Relaxed structures from a DFT study of interstitial H at the asymmetric 52.2° grain boundary (3 -4 0)/(2 -11 10) (Σ75) in bcc Mo

They can include metastable forms and reference structures, such as a clean host or a free molecule. Learned potentials proposed many of the starting structures, and made any amorphous part.

The boundary with its guests taken out again (Mo294), relaxed in r2SCAN:
294
Lattice="9.4523 0 0.0014 -3.1508 15.7539 0.0174 2.798 -1.0956 31.3401" pbc="T T T"
Mo 0.03 5.672 0.307
Mo 3.179 5.676 0.3
Mo 6.327 5.672 0.3
Mo 1.614 3.466 0.606
Mo 4.763 3.466 0.61
Mo 7.914 3.464 0.616
Mo 0.013 1.252 0.932
Mo 3.171 1.252 0.928
Mo 6.312 1.252 0.932
Mo -1.593 14.807 1.268
Mo 1.554 14.808 1.284
Mo 4.701 14.809 1.274
Mo -0.043 12.621 1.591
Mo 3.103 12.613 1.604
Mo 6.255 12.619 1.588
Mo -1.621 10.402 1.889
Mo 1.537 10.403 1.911
Mo 4.683 10.406 1.904
Mo 0.005 8.178 2.204
Mo 3.153 8.179 2.219
Mo 6.288 8.177 2.206
Mo 1.618 5.975 2.532
Mo 4.764 5.991 2.527
Mo 7.919 5.981 2.524
Mo 0.06 3.797 2.804
Mo 3.214 3.803 2.794
Mo 6.364 3.805 2.801
Mo 1.621 1.564 3.085
Mo 4.77 1.564 3.11
Mo 7.907 1.554 3.114
Mo -0.042 15.105 3.52
Mo 3.093 15.11 3.53
Mo 6.253 15.107 3.494
Mo -1.658 12.944 3.795
Mo 1.489 12.973 3.837
Mo 4.64 12.962 3.812
Mo 3.067 10.717 4.094
Mo 6.211 10.745 4.068
Mo -0.084 10.751 4.056
Mo 7.845 8.472 4.341
Mo 1.611 8.451 4.405
Mo 4.704 8.486 4.427
Mo 0.088 6.242 4.807
Mo 3.238 6.274 4.783
Mo 6.393 6.254 4.779
Mo 1.718 4.094 5.023
Mo 4.865 4.123 5.003
Mo 8.018 4.108 5.024
Mo 0.136 1.881 5.161
Mo 3.281 1.891 5.173
Mo 6.411 1.899 5.199
Mo -1.736 15.409 5.725
Mo 4.504 15.37 5.858
Mo 1.377 15.39 6.043
Mo 2.903 13.232 6.112
Mo -0.237 13.255 6.135
Mo 6.102 13.319 6.101
Mo 1.395 11.012 6.2
Mo 4.555 11.103 6.212
Mo 7.67 11.067 6.208
Mo -0.095 8.784 6.319
Mo 6.264 8.745 6.457
Mo 3.187 8.735 6.649
Mo 4.957 6.554 7.121
Mo 8.219 1.899 7.212
Mo 0.293 4.174 7.25
Mo 3.469 4.296 7.216
Mo 1.81 6.387 7.228
Mo 8.13 6.583 7.202
Mo 1.985 1.898 7.262
Mo 5.123 2.176 7.326
Mo 6.652 4.407 7.285
Mo 1.095 8.809 8.388
Mo 7.854 9.464 8.425
Mo 5.226 10.165 8.451
Mo 2.65 11.054 8.45
Mo -0.039 11.687 8.495
Mo 6.788 12.394 8.501
Mo 4.204 13.224 8.491
Mo 1.492 13.914 8.583
Mo -1.147 14.686 8.585
Mo 5.685 15.406 8.721
Mo 6.174 0.313 8.93
Mo 3.48 1.023 9.203
Mo 0.718 1.918 9.392
Mo 7.561 2.719 9.444
Mo 2.292 4.11 9.533
Mo 4.942 3.393 9.558
Mo 9.132 4.92 9.65
Mo 6.508 5.62 9.7
Mo 3.932 6.299 9.693
Mo 1.381 6.964 10.094
Mo 8.248 7.725 10.189
Mo 5.623 8.421 10.225
Mo 3.066 9.214 10.397
Mo 0.437 10.015 10.58
Mo 7.261 10.72 10.632
Mo 4.643 11.457 10.671
Mo 2.014 12.219 10.747
Mo -0.64 12.941 10.796
Mo 6.192 13.675 10.857
Mo 3.559 14.399 10.958
Mo 0.902 15.094 11.089
Mo 1.396 0.078 11.225
Mo 8.193 0.812 11.334
Mo 5.567 1.542 11.451
Mo 2.922 2.28 11.584
Mo 9.739 3.042 11.7
Mo 7.11 3.776 11.787
Mo 4.479 4.515 11.857
Mo 1.88 5.229 11.983
Mo 8.697 5.963 12.116
Mo 6.089 6.694 12.188
Mo 3.497 7.439 12.312
Mo 0.883 8.179 12.466
Mo 7.711 8.92 12.562
Mo 5.118 9.654 12.657
Mo 2.519 10.405 12.765
Mo -0.121 11.157 12.869
Mo 6.699 11.894 12.949
Mo 4.08 12.619 13.033
Mo 1.441 13.348 13.131
Mo -1.2 14.085 13.228
Mo 5.613 14.807 13.329
Mo 6.125 -0.222 13.438
Mo 3.492 0.513 13.552
Mo 10.298 1.241 13.66
Mo 7.662 1.975 13.767
Mo 5.036 2.712 13.875
Mo 2.414 3.449 13.979
Mo 9.236 4.185 14.087
Mo 6.607 4.919 14.193
Mo 4.001 5.658 14.292
Mo 1.388 6.393 14.413
Mo 8.216 7.129 14.523
Mo 5.603 7.871 14.629
Mo 3 8.613 14.739
Mo 0.378 9.355 14.85
Mo 7.203 10.093 14.956
Mo 4.588 10.832 15.056
Mo 1.967 11.568 15.159
Mo -0.665 12.303 15.26
Mo 6.156 13.035 15.361
Mo 3.523 13.766 15.46
Mo 0.888 14.495 15.564
Mo 1.401 -0.53 15.67
Mo 8.216 0.199 15.777
Mo 5.582 0.928 15.881
Mo 2.949 1.659 15.98
Mo 9.769 2.391 16.081
Mo 7.137 3.126 16.182
Mo 4.516 3.862 16.284
Mo 1.901 4.601 16.385
Mo 8.726 5.339 16.491
Mo 6.104 6.081 16.601
Mo 3.501 6.823 16.712
Mo 0.888 7.565 16.818
Mo 7.716 8.301 16.928
Mo 5.103 9.036 17.049
Mo 2.497 9.774 17.148
Mo -0.132 10.509 17.254
Mo 6.69 11.245 17.362
Mo 4.068 11.982 17.466
Mo 1.442 12.719 17.574
Mo -1.194 13.452 17.681
Mo 5.612 14.18 17.789
Mo 2.979 14.915 17.903
Mo 3.491 -0.113 18.012
Mo 10.305 0.609 18.113
Mo 7.663 1.346 18.21
Mo 5.025 2.074 18.308
Mo 2.405 2.8 18.392
Mo 9.225 3.537 18.472
Mo 6.585 4.289 18.576
Mo 3.986 5.04 18.684
Mo 1.393 5.774 18.779
Mo 8.221 6.515 18.875
Mo 5.607 7.254 19.029
Mo 3.015 8 19.153
Mo 0.407 8.73 19.225
Mo 7.225 9.465 19.358
Mo 4.626 10.179 19.483
Mo 1.994 10.918 19.554
Mo -0.635 11.652 19.641
Mo 6.183 12.414 19.756
Mo 3.537 13.152 19.89
Mo 0.911 13.882 20.006
Mo 7.708 14.616 20.116
Mo 8.202 -0.4 20.252
Mo 5.545 0.295 20.383
Mo 2.912 1.019 20.484
Mo 9.744 1.753 20.545
Mo 7.09 2.475 20.594
Mo 4.461 3.237 20.669
Mo 1.843 3.974 20.709
Mo 8.667 4.679 20.761
Mo 6.038 5.48 20.944
Mo 3.481 6.273 21.116
Mo 0.857 6.969 21.152
Mo 7.723 7.73 21.247
Mo 5.172 8.394 21.648
Mo 2.596 9.073 21.641
Mo -0.028 9.774 21.691
Mo 6.812 10.584 21.808
Mo 4.162 11.301 21.783
Mo 1.543 11.975 21.897
Mo 8.387 12.775 21.949
Mo 5.624 13.671 22.138
Mo 2.93 14.381 22.411
Mo 3.419 -0.713 22.62
Mo 10.252 0.008 22.756
Mo 7.612 0.78 22.758
Mo 4.901 1.47 22.85
Mo 2.316 2.3 22.84
Mo 9.143 3.007 22.846
Mo 6.455 3.64 22.891
Mo 3.879 4.528 22.89
Mo 1.25 5.23 22.916
Mo 8.009 5.885 22.953
Mo 3.981 12.518 24.015
Mo 0.974 8.111 24.139
Mo 7.294 8.307 24.113
Mo 2.452 10.286 24.056
Mo 5.635 10.398 24.125
Mo 8.811 10.52 24.091
Mo 0.886 12.795 24.129
Mo 7.119 12.796 24.078
Mo 4.147 8.14 24.22
Mo 5.918 5.959 24.692
Mo 2.84 5.949 24.884
Mo 9.199 5.91 25.022
Mo 1.434 3.627 25.133
Mo 4.549 3.591 25.129
Mo 7.71 3.681 25.141
Mo 3.002 1.375 25.24
Mo 9.342 1.439 25.206
Mo 6.201 1.461 25.229
Mo 7.727 -0.696 25.298
Mo 4.6 -0.676 25.482
Mo 10.841 -0.715 25.616
Mo 2.693 12.795 26.142
Mo 5.823 12.803 26.168
Mo 8.968 12.813 26.18
Mo 1.087 10.585 26.317
Mo 4.239 10.571 26.338
Mo 7.386 10.6 26.318
Mo 9.016 8.451 26.534
Mo 2.711 8.44 26.562
Mo 5.866 8.42 26.558
Mo 4.4 6.207 26.914
Mo 7.493 6.243 26.936
Mo 1.259 6.222 27
Mo 6.037 3.977 27.247
Mo 2.893 3.948 27.272
Mo 9.188 3.943 27.285
Mo 4.464 1.732 27.529
Mo 7.615 1.72 27.504
Mo 10.762 1.75 27.546
Mo 2.851 -0.414 27.846
Mo 6.011 -0.416 27.811
Mo 9.146 -0.411 27.821
Mo 1.198 13.14 28.227
Mo 4.334 13.13 28.231
Mo 7.483 13.129 28.256
Mo 2.74 10.889 28.54
Mo 5.891 10.89 28.547
Mo 9.044 10.897 28.537
Mo 1.185 8.713 28.817
Mo 4.34 8.703 28.814
Mo 7.486 8.719 28.809
Mo 2.816 6.517 29.135
Mo 5.952 6.514 29.122
Mo 9.099 6.516 29.137
Mo 4.421 4.288 29.437
Mo 7.567 4.291 29.43
Mo 10.725 4.292 29.452
Mo 6.001 2.081 29.737
Mo 9.147 2.073 29.75
Mo 2.849 2.075 29.753
Mo 4.403 -0.115 30.067
Mo 7.551 -0.115 30.057
Mo 10.698 -0.113 30.073
Mo 2.792 13.442 30.409
Mo 5.933 13.442 30.413
Mo 9.091 13.442 30.409
Mo 1.191 11.23 30.725
Mo 4.341 11.228 30.731
Mo 7.49 11.227 30.735
Mo 2.777 9.022 31.041
Mo 5.926 9.018 31.041
Mo 9.074 9.022 31.033
Mo 1.223 6.781 31.34
Mo 4.373 6.78 31.345
Mo 7.529 6.818 31.336
